Relaxed crystal structures

Pr2IBrCl4 (Pm), relaxed in r2SCAN+rVV10:
{"group": "Pm", "cell": {"a": 7.553, "b": 4.361, "c": 7.674, "beta": 116.73}, "sites": [["Pr", "1a", 0, 0, 0], ["Pr", "1b", 0.3361, 0.5, 0.6675], ["I", "1a", 0.424, 0, 0.4041], ["Br", "1a", 0.5811, 0, 0.965], ["Cl", "1a", 0.0671, 0, 0.6349], ["Cl", "1b", 0.2539, 0.5, 0.0007], ["Cl", "1b", 0.771, 0.5, 0.7515], ["Cl", "1b", 0.9896, 0.5, 0.2578]]}

Ca2PrAs2Br (P-3m1), relaxed in r2SCAN+rVV10:
{"group": "P-3m1", "cell": {"a": 4.295, "c": 10.478}, "sites": [["Pr", "1a", 0, 0, 0], ["As", "2d", "1/3", "2/3", 0.1692], ["Ca", "2d", "2/3", "1/3", 0.3082], ["Br", "1b", 0, 0, 0.5]]}

Pr3Ge2Br (P-3m1), relaxed in r2SCAN+rVV10:
{"group": "P-3m1", "cell": {"a": 4.343, "c": 10.792}, "sites": [["Pr", "1a", 0, 0, 0], ["Ge", "2d", "1/3", "2/3", 0.1681], ["Pr", "2d", "2/3", "1/3", 0.3076], ["Br", "1b", 0, 0, 0.5]]}

Ca2Pr3As4Br (R-3m), relaxed in r2SCAN+rVV10:
{"group": "R-3m", "cell": {"a": 4.294, "c": 52.46}, "sites": [["Pr", "3a", 0, 0, 0], ["As", "6c", 0, 0, 0.2999], ["Pr", "6c", 0, 0, 0.4002], ["As", "6c", 0, 0, 0.1007], ["Ca", "6c", 0, 0, 0.205], ["Br", "3b", 0, 0, 0.5]]}

CaPrSiBr (R3m), relaxed in r2SCAN+rVV10:
{"group": "R3m", "cell": {"a": 4.35, "c": 21.564}, "sites": [["Si", "3a", 0, 0, 0], ["Pr", "3a", 0, 0, 0.7339], ["Br", "3a", 0, 0, 0.5016], ["Ca", "3a", 0, 0, 0.2602]]}

Sr2Pr3As4Br (R-3m), relaxed in r2SCAN+rVV10:
{"group": "R-3m", "cell": {"a": 4.359, "c": 53.866}, "sites": [["Pr", "3a", 0, 0, 0], ["As", "6c", 0, 0, 0.3011], ["Pr", "6c", 0, 0, 0.3977], ["As", "6c", 0, 0, 0.0967], ["Sr", "6c", 0, 0, 0.2064], ["Br", "3b", 0, 0, 0.5]]}

Ba2Pr3As4Br (R-3m), relaxed in r2SCAN+rVV10:
{"group": "R-3m", "cell": {"a": 4.41, "c": 55.901}, "sites": [["Pr", "3a", 0, 0, 0], ["As", "6c", 0, 0, 0.3026], ["Pr", "6c", 0, 0, 0.3947], ["As", "6c", 0, 0, 0.0922], ["Ba", "6c", 0, 0, 0.2084], ["Br", "3b", 0, 0, 0.5]]}

Sr2Pr2As3Br (R-3m), relaxed in r2SCAN+rVV10:
{"group": "R-3m", "cell": {"a": 4.381, "c": 43.301}, "sites": [["As", "3a", 0, 0, 0], ["Pr", "6c", 0, 0, 0.3733], ["As", "6c", 0, 0, 0.2533], ["Sr", "6c", 0, 0, 0.1175], ["Br", "3b", 0, 0, 0.5]]}

Sr2PrY2As4Br (R-3m), relaxed in r2SCAN+rVV10:
{"group": "R-3m", "cell": {"a": 4.271, "c": 53.137}, "sites": [["Pr", "3a", 0, 0, 0], ["As", "6c", 0, 0, 0.3], ["Y", "6c", 0, 0, 0.3971], ["As", "6c", 0, 0, 0.0944], ["Sr", "6c", 0, 0, 0.2076], ["Br", "3b", 0, 0, 0.5]]}

Sr2PrY2As4Br (P63/mmc), relaxed in r2SCAN+rVV10:
{"group": "P6_3/mmc", "cell": {"a": 4.268, "c": 35.579}, "sites": [["Pr", "2a", 0, 0, 0], ["As", "4f", "1/3", "2/3", 0.0497], ["Y", "4f", "2/3", "1/3", 0.0954], ["As", "4e", 0, 0, 0.1411], ["Sr", "4f", "1/3", "2/3", 0.1878], ["Br", "2d", "2/3", "1/3", 0.25]]}

Sr2Pr3As4Br (P63/mmc), relaxed in r2SCAN+rVV10:
{"group": "P6_3/mmc", "cell": {"a": 4.354, "c": 36.141}, "sites": [["Pr", "2a", 0, 0, 0], ["As", "4f", "1/3", "2/3", 0.048], ["Pr", "4f", "2/3", "1/3", 0.096], ["As", "4e", 0, 0, 0.1443], ["Sr", "4f", "1/3", "2/3", 0.1894], ["Br", "2d", "2/3", "1/3", 0.25]]}
